Relaxed structures: YCuOSe

In YCuOSe at 5 GPa, every Se atom was replaced by S or Te. Each began in the structure of YCuOSe, and the atoms and the lattice relaxed at 5 GPa within its symmetry.

YCuOSe (P4/nmm), at 5 GPa, relaxed in HSE06 (our DFT code):
{"group": "P4/nmm", "origin": 2, "cell": {"a": 3.827, "c": 8.542}, "sites": [["Cu", "2a", 0.25, 0.75, 0], ["O", "2b", 0.25, 0.75, 0.5], ["Se", "2c", 0.25, 0.25, 0.185], ["Y", "2c", 0.25, 0.25, 0.6295]]}

YCuOSe (P4/nmm), at 5 GPa, relaxed in AM05 (VASP):
{"group": "P4/nmm", "origin": 2, "cell": {"a": 3.801, "c": 8.363}, "sites": [["Cu", "2a", 0.25, 0.75, 0], ["O", "2b", 0.25, 0.75, 0.5], ["Se", "2c", 0.25, 0.25, 0.1848], ["Y", "2c", 0.25, 0.25, 0.6336]]}

YCuOSe (P4/nmm), at 5 GPa, relaxed in mBEEF (VASP):
{"group": "P4/nmm", "origin": 2, "cell": {"a": 3.822, "c": 8.531}, "sites": [["Cu", "2a", 0.25, 0.75, 0], ["O", "2b", 0.25, 0.75, 0.5], ["Se", "2c", 0.25, 0.25, 0.1814], ["Y", "2c", 0.25, 0.25, 0.6309]]}

YCuOSe (P4/nmm), at 5 GPa, relaxed in WC (SIESTA):
{"group": "P4/nmm", "origin": 2, "cell": {"a": 3.812, "c": 8.4}, "sites": [["Cu", "2a", 0.25, 0.75, 0], ["O", "2b", 0.25, 0.75, 0.5], ["Se", "2c", 0.25, 0.25, 0.1895], ["Y", "2c", 0.25, 0.25, 0.6333]]}

YCuOS (P4/nmm), at 5 GPa, relaxed in HSE06 (our DFT code):
{"group": "P4/nmm", "origin": 2, "cell": {"a": 3.768, "c": 8.185}, "sites": [["Cu", "2a", 0.25, 0.75, 0], ["O", "2b", 0.25, 0.75, 0.5], ["S", "2c", 0.25, 0.25, 0.1776], ["Y", "2c", 0.25, 0.25, 0.6378]]}

YCuOS (P4/nmm), at 5 GPa, relaxed in PBEsol (our DFT code):
{"group": "P4/nmm", "origin": 2, "cell": {"a": 3.739, "c": 8.006}, "sites": [["Cu", "2a", 0.25, 0.75, 0], ["O", "2b", 0.25, 0.75, 0.5], ["S", "2c", 0.25, 0.25, 0.1769], ["Y", "2c", 0.25, 0.25, 0.6423]]}

YCuOS (P4/nmm), at 5 GPa, relaxed in AM05 (VASP):
{"group": "P4/nmm", "origin": 2, "cell": {"a": 3.741, "c": 8.012}, "sites": [["Cu", "2a", 0.25, 0.75, 0], ["O", "2b", 0.25, 0.75, 0.5], ["S", "2c", 0.25, 0.25, 0.1764], ["Y", "2c", 0.25, 0.25, 0.6421]]}

YCuOS (P4/nmm), at 5 GPa, relaxed in mBEEF (VASP):
{"group": "P4/nmm", "origin": 2, "cell": {"a": 3.758, "c": 8.243}, "sites": [["Cu", "2a", 0.25, 0.75, 0], ["O", "2b", 0.25, 0.75, 0.5], ["S", "2c", 0.25, 0.25, 0.1746], ["Y", "2c", 0.25, 0.25, 0.6384]]}

YCuOS (P4/nmm), at 5 GPa, relaxed in WC (SIESTA):
{"group": "P4/nmm", "origin": 2, "cell": {"a": 3.752, "c": 8.014}, "sites": [["Cu", "2a", 0.25, 0.75, 0], ["O", "2b", 0.25, 0.75, 0.5], ["S", "2c", 0.25, 0.25, 0.1799], ["Y", "2c", 0.25, 0.25, 0.6426]]}

YCuOTe (P4/nmm), at 5 GPa, relaxed in HSE06 (our DFT code):
{"group": "P4/nmm", "origin": 2, "cell": {"a": 3.927, "c": 9.154}, "sites": [["Cu", "2a", 0.25, 0.75, 0], ["O", "2b", 0.25, 0.75, 0.5], ["Te", "2c", 0.25, 0.25, 0.1899], ["Y", "2c", 0.25, 0.25, 0.6162]]}

YCuOTe (P4/nmm), at 5 GPa, relaxed in PBEsol (our DFT code):
{"group": "P4/nmm", "origin": 2, "cell": {"a": 3.894, "c": 8.987}, "sites": [["Cu", "2a", 0.25, 0.75, 0], ["O", "2b", 0.25, 0.75, 0.5], ["Te", "2c", 0.25, 0.25, 0.19], ["Y", "2c", 0.25, 0.25, 0.6196]]}

YCuOTe (P4/nmm), at 5 GPa, relaxed in r2SCAN (our DFT code):
{"group": "P4/nmm", "origin": 2, "cell": {"a": 3.928, "c": 9.132}, "sites": [["Cu", "2a", 0.25, 0.75, 0], ["O", "2b", 0.25, 0.75, 0.5], ["Te", "2c", 0.25, 0.25, 0.1882], ["Y", "2c", 0.25, 0.25, 0.6178]]}

YCuOTe (P4/nmm), at 5 GPa, relaxed in AM05 (VASP):
{"group": "P4/nmm", "origin": 2, "cell": {"a": 3.895, "c": 9.003}, "sites": [["Cu", "2a", 0.25, 0.75, 0], ["O", "2b", 0.25, 0.75, 0.5], ["Te", "2c", 0.25, 0.25, 0.1898], ["Y", "2c", 0.25, 0.25, 0.6194]]}

YCuOTe (P4/nmm), at 5 GPa, relaxed in mBEEF (VASP):
{"group": "P4/nmm", "origin": 2, "cell": {"a": 3.927, "c": 9.138}, "sites": [["Cu", "2a", 0.25, 0.75, 0], ["O", "2b", 0.25, 0.75, 0.5], ["Te", "2c", 0.25, 0.25, 0.1846], ["Y", "2c", 0.25, 0.25, 0.6176]]}
